Relaxed structures: amorphous SiO2/HfO2 with an oxide layer of 75% P and 25% Tl

Each slab has the added oxide between SiO2 below and HfO2 above. Learned potentials melted, quenched and relaxed it. DFT then relaxed only its middle, for up to 12 steps.

A slab (Hf24O112P6Si24Tl2), relaxed in r2SCAN:
168
Lattice="10.5 0 0 0 10.5 0 0 0 30" pbc="T T F"
O 4.544 0.043 5.339
O 7.251 0.693 5.255
O 0.292 7.362 5.286
O 1.915 9.595 5.411
O 9.718 9.804 5.371
O 3.735 7.748 5.48
O 5.562 2.706 5.729
O 0.119 4.393 5.704
Si 5.759 1.071 5.892
Si 0.486 8.895 5.856
Si 3.477 9.357 5.861
Si 8.717 0.44 5.987
O 9.642 1.796 5.986
O 4.323 5.068 5.986
Si 0.344 5.976 6.183
Si 3.5 6.407 6.442
Si 5.507 4.121 6.601
Si 10.071 3.192 6.698
O 6.832 5.11 6.733
O 1.92 6.02 6.66
O 9.479 6.137 7.112
O 5.866 0.78 7.489
O 8.721 3.647 7.463
O 0.529 8.757 7.49
O 3.595 9.379 7.49
O 8.28 10.356 7.459
Si 8.234 5.179 7.6
O 0.654 3.058 7.914
O 4.152 6.838 7.869
O 6.113 8.684 7.875
O 5.189 3.599 8.109
Si 6.819 10.139 8.142
Si 4.563 8.34 8.294
O 0.574 0.648 8.486
Si 0.458 9.596 8.862
O 7.809 5.867 9.016
Si 0.506 2.088 9.205
Si 5.431 3.184 9.639
O 9.631 9.206 9.673
O 7.007 2.777 9.849
O 1.719 9.179 9.791
O 6.915 10.28 9.784
O 4.396 8.495 9.859
O 9.59 1.971 10.021
O 4.362 2.026 10.126
O 1.727 2.497 10.176
O 9.209 4.377 10.446
O 5.145 4.51 10.525
Si 8.448 5.79 10.517
Si 8.45 2.962 10.603
O 9.602 6.859 10.896
Si 2.988 1.945 11.031
Si 9.59 8.465 11.113
Si 4.472 8.293 11.444
Si 1.869 9.464 11.379
Si 6.998 9.867 11.367
O 2.462 0.48 11.544
O 7.231 5.736 11.594
O 8.102 8.719 11.654
Si 5.648 5.407 11.765
O 4.872 6.802 11.836
O 5.571 9.362 11.942
O 0.372 9.071 11.964
O 2.993 8.529 12.054
O 8.133 2.929 12.188
O 3.268 2.858 12.341
O 7.534 0.514 12.354
O 5.676 2.098 13.043
Si 7.268 1.909 13.091
O 5.197 4.619 13.116
Si 4.507 3.163 13.351
Tl 0.202 1.237 14.041
O 7.865 2.058 14.573
O 4.011 3.007 14.863
O 1.608 2.701 15.338
Tl 4.474 6.863 15.316
O 8.339 7.497 15.343
O 3.281 0.765 15.534
P 2.962 2.317 15.801
O 2.959 8.81 15.778
P 8.092 2.627 16.042
O 8.1 4.154 15.956
O 8.973 9.904 16.05
P 8.032 8.734 16.231
O 6.537 9.126 16.199
O 1.044 10.445 16.193
O 9.476 2.111 16.443
P 2.537 10.085 16.382
O 0.072 4.938 16.478
O 5.365 4.124 16.594
Hf 8.654 6.003 16.768
O 7.022 2.007 16.895
O 2.432 6.116 16.921
P 0.962 5.884 17.249
O 3.271 2.536 17.269
O 0.076 7.182 17.253
O 6.62 6.108 17.421
Hf 10.102 0.47 17.598
O 8.155 8.145 17.673
P 5.888 4.796 17.781
O 2.858 10.299 17.865
Hf 6.031 8.874 18.265
O 4.402 7.881 18.441
O 5.355 0.273 18.521
O 8.37 0.57 18.721
O 6.873 3.944 18.724
O 4.676 5.177 18.747
O 8.839 5.87 18.745
O 1.079 5.604 18.802
O 10.376 9.412 18.805
O 0.99 1.429 18.887
Hf 6.67 1.7 18.97
Hf 3.051 6.614 19.034
Hf 3.341 1.478 19.063
Hf 10.227 7.274 19.465
O 4.959 2.485 19.783
O 1.746 7.939 19.815
O 7.011 8.663 19.937
O 2.611 3.189 20.14
O 9.507 3.276 20.176
Hf 8.293 4.813 20.401
Hf 1.098 9.756 20.475
Hf 8.354 9.944 20.499
Hf 0.755 2.531 20.587
Hf 4.563 4.288 20.623
O 2.66 0.559 20.805
O 6.934 0.907 20.848
O 3.252 5.818 20.848
O 10.163 0.743 21.017
O 6.375 5.3 20.96
O 9.804 5.981 20.997
O 9.895 8.587 20.993
O 1.206 4.574 22.615
O 4.706 4.572 22.613
O 8.203 4.575 22.616
O 1.207 9.825 22.612
O 4.704 9.821 22.613
O 8.203 9.825 22.61
O 4.705 1.848 22.808
O 1.206 1.851 22.808
O 8.204 1.851 22.807
O 1.204 7.1 22.806
O 4.705 7.097 22.808
O 8.204 7.099 22.807
Hf 2.954 0.734 23.099
Hf 6.454 0.734 23.098
Hf 9.955 0.737 23.095
Hf 2.953 5.983 23.096
Hf 6.454 5.983 23.099
Hf 9.954 5.985 23.099
Hf 1.206 3.32 24.199
Hf 4.706 3.319 24.197
Hf 8.205 3.319 24.198
Hf 1.206 8.57 24.195
Hf 4.705 8.568 24.197
Hf 8.205 8.57 24.194
O 2.955 2.17 24.625
O 6.455 2.17 24.624
O 9.955 2.172 24.623
O 2.955 4.611 24.569
O 6.452 4.611 24.571
O 9.954 4.613 24.571
O 2.954 7.419 24.621
O 6.455 7.42 24.623
O 9.955 7.423 24.622
O 2.954 9.861 24.57
O 6.455 9.861 24.57
O 9.954 9.863 24.564

A slab (Hf24O112P6Si24Tl2), relaxed in r2SCAN:
168
Lattice="10.5 0 0 0 10.5 0 0 0 30" pbc="T T F"
O 6.674 5.241 5.217
O 9.338 4.465 5.357
O 8.583 6.984 5.446
O 5.724 2.921 5.461
O 5.652 0.36 5.59
O 0.932 2.723 5.733
O 3.814 4.537 5.672
O 0.122 8.522 5.688
O 7.84 9.416 5.684
Si 8.158 5.497 5.846
O 5.369 8.294 5.837
O 1.144 0.239 5.931
Si 5.435 4.437 5.915
O 3.397 1.702 6.024
O 3.029 6.829 6.053
Si 9.041 8.372 6.102
Si 5.002 1.686 6.207
Si 0.051 3.935 6.311
Si 6.322 9.556 6.25
Si 1.845 1.586 6.434
O 1.177 5.092 6.533
Si 1.333 9.261 6.535
Si 2.759 5.348 6.634
O 2.973 9.179 6.578
Si 4.019 7.942 6.669
O 5.596 4.886 7.478
O 8.157 5.403 7.474
O 9.838 3.473 7.706
O 8.956 8.503 7.724
O 5.412 1.902 7.752
O 6.14 9.698 7.868
O 1.737 1.59 8.053
O 4.577 7.365 8.105
O 0.969 8.95 8.092
O 3.217 5.222 8.217
Si 8.679 4.283 8.524
Si 4.744 5.787 8.531
Si 9.995 9.21 8.737
O 9.903 0.354 8.786
O 7.448 3.324 8.982
Si 6.186 2.333 9.106
Si 0.803 1.057 9.271
Si 6.043 10.029 9.44
O 6.783 0.951 9.715
O 9.419 5.059 9.709
O 5.016 2.997 10.016
O 5.489 5.725 9.967
O 9.704 8.606 10.159
O 4.568 10.268 10.156
O 1.606 10.438 10.163
O 6.732 8.82 10.251
O 0.425 2.192 10.399
Si 9.326 5.24 11.308
Si 4.443 3.179 11.521
O 7.725 4.936 11.54
Si 6.217 5.535 11.453
O 2.892 3.718 11.554
Si 9.638 8.271 11.73
Si 1.42 9.998 11.713
Si 4.425 0.069 11.764
O 0.308 4.685 11.778
P 10.37 1.939 11.885
O 9.472 6.712 11.902
Si 6.719 8.58 11.866
O 4.54 1.66 12.149
O 9.01 2.427 12.052
O 6.209 7.04 12.106
O 0.138 0.435 12.193
O 5.293 4.401 12.201
O 0.704 8.614 12.164
O 8.256 8.914 12.332
O 2.93 10.102 12.307
Si 1.573 3.987 12.461
O 5.585 9.631 12.472
O 0.977 2.521 12.843
O 1.999 4.726 13.845
Tl 3.112 7.643 14.17
O 8.001 6.98 14.536
O 9.694 5.065 14.677
O 0.024 7.499 14.93
O 3.437 3.083 15.118
P 9.305 6.534 15.075
P 2.672 4.408 15.244
O 3.534 5.567 15.599
O 10.046 2.042 16.056
O 3.792 9.226 16.143
O 1.506 4.155 16.269
O 1.839 1.139 16.423
Hf 9.689 4.017 16.425
O 0 9.998 16.369
O 7.678 3.843 16.496
Hf 3.756 1.79 16.696
O 9.299 6.401 16.663
Tl 6.224 6.501 16.656
P 0.353 0.925 16.786
O 5.765 2.234 16.81
Hf 0.324 7.975 16.994
P 6.777 3.134 17.556
O 1.559 6.504 17.583
P 3.54 9.314 17.616
O 3.868 0.236 18.096
O 2.101 8.91 18.058
O 3.213 2.776 18.218
O 0.069 1.157 18.277
O 6.011 4.233 18.3
O 10.197 4.452 18.289
Hf 1.906 4.395 18.445
O 7.766 2.369 18.455
O 4.385 8.322 18.495
O 9.821 8.36 18.6
O 3.619 5.415 18.817
Hf 2.642 7.095 19.274
O 5.703 1.311 19.598
O 7.119 9.222 19.863
O 1.165 3.361 20.026
O 1.286 5.897 20.026
Hf 3.805 1.426 20.098
O 6.271 6.613 20.094
O 1.948 0.648 20.221
Hf 5.305 4.892 20.232
Hf 8.897 8.596 20.247
Hf 0.292 1.514 20.286
Hf 7.31 1.872 20.429
Hf 10.105 4.893 20.361
Hf 5.418 8.42 20.41
O 9.267 0.043 20.801
O 9.254 3.058 20.841
O 6.72 3.611 20.788
O 9.176 6.661 20.841
O 3.97 3.296 20.855
O 3.863 6.961 20.868
O 4.212 10.067 20.89
O 0.069 1.511 22.497
O 5.318 1.503 22.493
O 0.063 5.02 22.494
O 5.312 5.006 22.488
O 0.071 8.525 22.505
O 5.319 8.501 22.496
O 2.788 1.509 22.689
O 8.038 1.51 22.693
O 2.782 5.009 22.681
O 8.035 5.015 22.688
O 2.789 8.512 22.692
O 8.041 8.514 22.7
Hf 3.899 3.26 22.97
Hf 9.148 3.264 22.974
Hf 3.902 6.758 22.971
Hf 9.153 6.764 22.984
Hf 3.904 10.259 22.976
Hf 9.157 10.264 22.988
Hf 1.315 1.513 24.082
Hf 6.564 1.507 24.081
Hf 1.315 5.012 24.077
Hf 6.56 5.008 24.076
Hf 1.32 8.514 24.087
Hf 6.566 8.507 24.084
O 0.014 3.271 24.448
O 5.263 3.259 24.446
O 5.267 6.752 24.449
O 2.458 3.263 24.499
O 7.705 3.26 24.499
O 0.022 6.768 24.457
O 2.465 6.758 24.498
O 7.71 6.757 24.508
O 0.02 10.272 24.468
O 2.464 10.264 24.505
O 5.269 10.256 24.454
O 7.71 10.261 24.51

A slab (Hf24O112P6Si24Tl2), relaxed in r2SCAN:
168
Lattice="10.5 0 0 0 10.5 0 0 0 30" pbc="T T F"
O 9.456 5.36 5.265
O 6.75 5.894 5.287
O 4.896 7.964 5.261
O 4.37 0.25 5.562
O 1.628 4.806 5.648
O 0.571 7.324 5.562
O 4.18 5.397 5.719
O 2.514 9.02 5.663
Si 5.356 6.507 5.88
O 6.089 2.103 6.028
O 3.513 2.834 6.006
Si 0.357 5.767 6.001
Si 4.083 9.208 5.986
O 0.042 10.028 6.016
Si 8.049 5.33 6.092
Si 1.043 8.726 6.222
Si 3.06 4.377 6.32
Si 4.574 1.642 6.38
O 7.927 3.803 6.6
O 8.487 1.21 6.797
Si 7.349 2.369 7.009
Si 9.803 0.37 7.22
O 8.207 6.273 7.412
O 5.62 6.753 7.463
O 0.142 5.611 7.621
O 4.476 9.098 7.566
O 1.114 8.47 7.814
O 0.369 1.413 7.924
O 2.906 4.525 7.943
O 4.504 1.344 7.984
O 9.441 9.755 8.348
Si 4.758 7.742 8.4
O 6.78 2.412 8.545
Si 9.351 6.058 8.526
O 3.315 7.041 8.567
Si 0.017 8.71 8.972
Si 5.518 1.581 9.184
Si 3.181 5.542 9.211
O 9.742 7.372 9.386
Si 0.641 1.838 9.529
O 8.798 4.964 9.567
O 0.29 3.403 9.794
O 5.444 8.172 9.807
O 5.69 0.116 9.933
O 2.204 1.731 10.028
O 0.967 9.427 10.017
O 4.526 5.207 10.102
O 4.756 2.499 10.223
O 2.011 5.624 10.31
O 10.184 1.048 10.575
Si 9.784 4.317 10.66
O 3.501 9.44 10.705
P 5.084 9.397 10.737
Si 3.378 2.234 11.041
Si 1.953 9.231 11.262
O 10.397 5.507 11.551
O 8.926 3.377 11.687
O 3.181 3.68 11.741
Si 4.449 4.748 11.691
Si 1.39 6.14 11.736
O 1.634 7.741 11.737
Si 10.254 0.239 12.011
O 5.647 9.246 12.071
O 3.773 1.166 12.172
O 5.77 4.027 12.332
O 9.328 9.516 12.304
O 1.363 10.351 12.283
O 4.084 6.016 12.599
O 9.812 1.47 13.085
P 9.132 2.846 13.136
O 1.728 5.782 13.274
O 7.682 2.657 13.628
Si 3.767 1.372 13.796
Si 6.191 3.399 13.783
Tl 7.285 9.888 13.896
O 9.995 3.761 13.952
Si 3.322 6.144 14.098
O 2.469 2.18 14.184
O 5.16 2.203 14.162
O 2.955 7.866 14.22
O 3.833 10.301 14.348
Tl 10.348 7.903 14.384
O 6.51 4.645 14.788
Hf 1.368 3.691 14.988
O 3.013 4.802 14.983
O 4.772 6.409 14.995
P 3.099 9.136 15.132
O 1.654 9.6 15.409
P 5.72 5.567 15.863
O 0.902 2.319 16.294
O 0.679 5.054 16.376
O 3.94 8.812 16.353
O 9.221 0.173 16.454
O 7.168 1.769 16.522
O 6.579 6.58 16.589
O 5.138 4.507 16.776
O 6.884 9.78 16.815
Hf 0.832 0.523 16.982
P 7.81 0.514 17.036
O 1.927 7.106 17.021
P 1.253 5.842 17.548
O 2.602 0.084 17.663
Hf 6.103 8.304 18.02
Hf 2.728 8.673 18.2
Hf 5.809 3.243 18.284
O 0.036 6.296 18.438
O 8.079 0.682 18.578
O 2.086 5.083 18.567
O 4.356 7.444 18.65
O 0.712 9.041 18.58
O 4.719 1.669 18.658
O 7.692 3.466 18.748
O 7.84 7.952 18.704
O 0.333 1.179 18.808
Hf 9.338 2.564 19.273
Hf 9.632 7.976 19.332
O 5.863 9.661 19.534
O 5.019 4.376 19.606
O 0.052 3.778 20.091
O 2.829 9.494 20.075
Hf 4.331 0.579 20.226
Hf 4.449 6.079 20.317
Hf 1.042 0.031 20.355
Hf 0.83 5.493 20.403
O 9.529 9.541 20.536
Hf 7.61 10.475 20.485
O 2.486 1.396 20.813
O 2.498 6.597 20.816
O 9.821 6.745 20.829
O 6.135 1.326 20.897
O 9.117 1.519 20.86
O 5.985 6.977 20.89
O 0.784 0.267 22.497
O 4.294 0.268 22.498
O 7.785 0.266 22.501
O 0.784 5.518 22.497
O 4.291 5.519 22.499
O 7.785 5.515 22.501
O 0.783 2.791 22.69
O 4.286 2.793 22.692
O 7.783 2.791 22.697
O 0.786 8.042 22.689
O 4.288 8.043 22.693
O 7.786 8.041 22.695
Hf 2.536 1.679 22.981
Hf 6.035 1.675 22.986
Hf 9.533 1.676 22.984
Hf 2.537 6.928 22.981
Hf 6.037 6.926 22.985
Hf 9.535 6.927 22.983
Hf 0.785 4.262 24.079
Hf 4.286 4.262 24.081
Hf 7.785 4.262 24.084
Hf 0.787 9.512 24.079
Hf 4.289 9.512 24.082
Hf 7.788 9.511 24.084
O 2.537 0.305 24.449
O 6.036 0.302 24.46
O 9.536 0.304 24.456
O 2.534 3.114 24.505
O 6.033 3.112 24.511
O 9.536 3.114 24.508
O 2.534 5.554 24.451
O 6.035 5.552 24.458
O 9.534 5.554 24.455
O 2.537 8.364 24.506
O 6.037 8.361 24.51
O 9.539 8.364 24.507

A slab (Hf24O112P6Si24Tl2), relaxed in r2SCAN:
168
Lattice="10.5 0 0 0 10.5 0 0 0 30" pbc="T T F"
O 3.771 7.743 5.204
O 9.585 5.311 5.307
O 9.465 2.635 5.43
O 9.933 0.17 5.482
O 1.26 6.575 5.481
O 5.697 9.625 5.484
O 1.648 9.165 5.581
O 7.476 1.032 5.844
Si 2.315 7.725 5.9
O 9.752 8.157 5.86
Si 10.224 6.617 6.045
O 6.062 6.858 5.975
Si 5.131 8.196 5.99
Si 9.016 1.282 6.198
O 4.958 1.707 6.181
Si 9.757 3.975 6.235
Si 0.182 9.459 6.197
Si 6.038 0.501 6.307
O 5.662 4.224 6.549
O 0.708 3.971 6.952
Si 4.71 3.021 7.119
O 3.136 3.356 7.147
Si 5.891 5.716 7.149
O 8.655 4.036 7.424
O 2.402 7.455 7.51
O 9.818 6.382 7.617
O 4.741 8.423 7.561
O 9.345 1.273 7.819
O 0.458 9.829 7.773
O 6.136 0.165 7.867
Si 1.774 3.389 8.017
O 4.539 5.926 8.04
O 7.151 5.95 8.138
Si 8.667 5.42 8.258
Si 3.788 7.325 8.317
O 1.317 1.88 8.448
Si 0.189 0.711 8.607
O 5.104 2.772 8.663
O 2.094 4.238 9.35
Si 5.801 10.409 9.419
O 4.188 10.278 9.593
O 9.045 5.278 9.831
O 3.566 7.776 9.862
O 6.464 9.023 10.03
O 10.3 0.373 10.142
Si 5.32 2.626 10.218
O 6.166 1.229 10.325
Si 3.467 9.24 10.591
O 5.989 4.048 10.65
O 1.932 9.654 10.749
O 3.788 2.615 10.834
Si 2.766 3.9 10.803
O 3.654 5.156 11.31
Si 9.057 6 11.261
O 8.177 7.362 11.284
Si 6.692 8.03 11.324
O 5.747 6.7 11.404
Si 0.653 10.348 11.418
Si 5.265 5.151 11.646
O 1.476 3.586 11.722
O 0.025 6.565 11.702
O 4.106 9.351 12.082
O 10.494 9.167 12.341
O 0.896 1.082 12.408
O 8.636 4.938 12.427
O 7.781 2.537 12.468
O 6.55 9.021 12.617
Si 1.045 2.609 12.925
Si 0.179 7.669 12.86
O 5.389 1.097 12.975
Si 5.284 9.997 13.024
O 5.585 4.562 13.091
P 8.591 3.565 13.204
O 10.075 3.158 13.433
O 1.485 7.273 13.858
Hf 6.051 2.748 14.001
O 2.105 2.668 14.098
O 9.733 7.348 14.229
O 7.885 3.747 14.547
O 5.001 9.659 14.629
P 0.51 6.976 15.096
O 4.671 3.413 15.196
O 6.24 1.183 15.528
Tl 5.438 6.457 15.468
O 0.583 5.6 15.669
P 5.125 0.184 15.826
Hf 2.961 2.74 15.851
O 3.762 0.89 15.986
O 0.704 8.062 16.184
O 3.203 7.698 16.29
O 1.106 2.806 16.681
O 8.24 7.069 16.66
Tl 9.681 0.874 16.903
O 5.41 9.84 17.068
O 3.126 4.485 17.241
P 2.086 8.122 17.154
O 8.932 3.788 17.405
Hf 0.321 4.375 17.512
O 2.001 9.601 17.545
O 5.566 4.302 17.809
P 8.665 6.964 18.06
P 4.176 4.749 18.329
O 10.034 6.298 18.34
O 1.798 7.231 18.358
Hf 7.434 4.006 18.662
O 4.307 6.221 18.746
O 7.246 0.668 18.889
O 7.624 5.989 18.903
O 4.029 1.075 18.999
O 0.631 1.198 18.982
O 8.597 8.177 19.005
Hf 5.53 10.166 19.083
O 0.782 4.051 19.409
Hf 2.094 10.379 19.447
O 3.749 3.956 19.585
O 3.72 9.091 19.788
O 8.8 3.152 19.977
O 6.223 3.092 20.087
Hf 0.686 7.113 20.203
O 6.104 8.549 20.15
O 0.924 9.01 20.237
Hf 4.309 2.296 20.538
Hf 0.309 2.413 20.455
Hf 4.235 7.305 20.486
Hf 7.63 1.61 20.577
Hf 7.554 7.268 20.632
O 2.341 1.347 20.992
O 2.426 6.457 20.999
O 5.722 0.785 21.051
O 9.437 0.948 21.122
O 5.906 6.184 21.084
O 9.411 6.465 21.06
O 0.62 2.238 22.689
O 4.126 2.237 22.683
O 7.624 2.238 22.686
O 0.625 7.489 22.7
O 4.127 7.49 22.7
O 7.628 7.492 22.701
O 0.626 4.963 22.887
O 4.126 4.963 22.883
O 7.625 4.966 22.888
O 0.624 10.211 22.887
O 4.125 10.21 22.886
O 7.625 10.211 22.894
Hf 2.375 0.827 23.17
Hf 5.875 0.826 23.171
Hf 9.374 0.829 23.175
Hf 2.376 6.08 23.18
Hf 5.875 6.081 23.18
Hf 9.376 6.081 23.182
Hf 0.625 3.492 24.274
Hf 4.125 3.49 24.268
Hf 7.623 3.49 24.272
Hf 0.625 8.745 24.282
Hf 4.124 8.744 24.283
Hf 7.625 8.743 24.286
O 2.376 2.199 24.639
O 5.874 2.196 24.64
O 9.371 2.198 24.647
O 2.377 4.639 24.701
O 5.873 4.638 24.701
O 9.375 4.639 24.701
O 5.876 7.448 24.655
O 2.375 7.451 24.654
O 9.378 7.45 24.657
O 2.375 9.894 24.704
O 5.871 9.892 24.707
O 9.376 9.893 24.708

A slab (Hf24O112P6Si24Tl2), relaxed in r2SCAN:
168
Lattice="10.5 0 0 0 10.5 0 0 0 30" pbc="T T F"
O 0.125 0.099 5.244
O 0.422 7.996 5.302
O 8.546 9.056 5.548
O 2.744 9.601 5.451
O 8.246 1.367 5.669
Si 1.164 9.407 5.71
O 8.871 6.288 5.811
O 7.656 3.997 5.853
Si 9.131 0.048 5.951
Si 9.46 7.758 6.032
O 4.395 0.877 6.401
O 6.388 6.367 6.388
O 4.925 8.612 6.466
Si 7.702 5.45 6.587
Si 3.871 9.848 6.636
Si 7.792 2.586 6.658
O 3.899 6.18 7.108
Si 5.206 7.167 7.149
O 3.931 3.467 7.212
O 6.352 2.299 7.312
O 1.158 9.436 7.321
Si 4.771 2.083 7.444
O 9.299 10.493 7.58
O 9.624 7.905 7.667
O 8.867 2.793 7.869
Si 3.706 4.853 8.044
Si 10.282 9.322 8.128
O 7.91 5.144 8.193
O 3.472 9.816 8.224
O 2.251 5.004 8.743
O 5.641 7.363 8.714
O 4.45 1.598 8.957
Si 8.786 3.986 8.98
O 10.204 4.693 9.231
O 4.765 5.002 9.293
Si 3.706 0.259 9.524
O 10.326 9.404 9.712
Si 1.097 5.221 9.797
Si 5.079 6.473 9.95
O 1.098 6.805 10.163
O 2.382 0.827 10.259
O 8.232 3.473 10.402
O 3.711 7.124 10.537
O 4.527 9.869 10.632
O 1.481 4.325 11.077
O 6.208 6.352 11.102
Si 2.229 7.548 11.069
O 8.258 10.428 11.052
Si 9.762 9.753 11.166
O 2.005 9.07 11.387
Si 1.884 0.436 11.768
O 0.25 0.315 11.884
Si 8.402 3.425 12.015
O 9.662 8.459 12.139
Si 4.531 9.879 12.269
Si 7.462 0.423 12.389
Si 1.081 3.519 12.394
O 5.873 0.235 12.535
O 1.76 2.089 12.494
O 9.95 3.521 12.517
O 2.1 6.681 12.469
O 7.774 2.022 12.558
O 7.586 4.68 12.637
Si 6.782 6.082 12.593
O 3.213 0.181 12.779
O 7.635 7.314 13.164
O 4.568 8.469 13.163
Si 8.74 8.459 13.488
O 1.791 4.492 13.616
O 5.512 6.018 13.612
O 8.064 9.96 13.556
P 1.916 6.039 13.822
Si 4.639 7.224 14.211
O 3.22 6.442 14.591
O 0.742 6.551 14.56
Tl 3.064 1.823 14.867
O 9.46 8.262 14.88
Tl 8.934 1.636 15.116
O 6.084 1.057 15.627
O 0.726 0.505 15.709
O 5.202 7.676 15.688
O 10.17 3.615 15.988
Hf 10.371 7.276 16.352
O 8.726 6.359 16.848
P 6.018 1.834 16.875
O 1.004 5.587 16.916
O 1.475 8.886 16.946
P 0.587 10.167 16.92
O 7.151 2.893 17.037
P 5.4 8.445 17.028
O 6.769 9.114 16.988
P 0.535 4.148 17.059
O 4.631 2.396 17.181
O 4.249 9.434 17.205
O 9.654 9.616 17.216
O 1.76 3.253 17.367
O 1.159 0.412 18.206
O 6.455 0.968 18.233
O 5.328 7.518 18.262
O 10.096 4.176 18.455
O 10.337 7.372 18.544
Hf 7.962 9.858 18.5
Hf 3.305 3.018 18.71
O 4.706 4.411 18.74
O 9.182 1.027 18.836
Hf 8.549 6.252 18.785
Hf 2.875 9.634 18.754
Hf 8.095 2.731 18.865
O 3.654 0.958 19.021
O 2.645 7.483 18.984
O 7.512 4.586 19.085
O 7.747 8 19.192
O 2.299 4.898 19.292
P 2.705 6.267 19.877
O 1.494 2.557 20.076
Hf 0.234 0.924 20.155
Hf 5.322 0.922 20.202
Hf 5.901 7.985 20.235
O 6.732 9.932 20.2
O 6.737 2.497 20.298
Hf 0.468 4.314 20.35
Hf 5.822 4.422 20.287
Hf 0.273 8.051 20.32
O 1.508 9.66 20.32
O 4.241 9.476 20.474
O 4.048 6.226 20.634
O 9.478 9.626 20.616
O 4.229 2.758 20.704
O 9.512 2.784 20.677
O 9.557 6.082 20.657
O 6.618 6.242 20.687
O 1.548 6.362 20.907
O 5.313 0.926 22.344
O 5.313 4.433 22.349
O 5.312 7.926 22.346
O 0.065 0.927 22.356
O 0.064 4.43 22.357
O 0.065 7.924 22.356
O 2.786 0.926 22.542
O 8.037 0.927 22.546
O 2.783 4.43 22.536
O 8.038 4.428 22.546
O 2.783 7.923 22.542
O 8.037 7.928 22.549
Hf 3.902 2.679 22.824
Hf 9.155 2.677 22.837
Hf 3.903 6.177 22.829
Hf 9.155 6.179 22.84
Hf 3.901 9.675 22.826
Hf 9.153 9.678 22.838
Hf 1.32 0.925 23.937
Hf 6.563 0.926 23.93
Hf 1.321 4.426 23.938
Hf 6.567 4.427 23.934
Hf 1.318 7.924 23.94
Hf 6.562 7.927 23.934
O 0.025 2.677 24.311
O 5.27 2.678 24.298
O 0.022 6.183 24.317
O 5.269 6.186 24.307
O 0.026 9.679 24.309
O 5.27 9.678 24.299
O 2.468 2.679 24.353
O 7.712 2.677 24.358
O 2.467 6.172 24.36
O 7.711 6.176 24.362
O 2.468 9.674 24.359
O 7.712 9.678 24.362
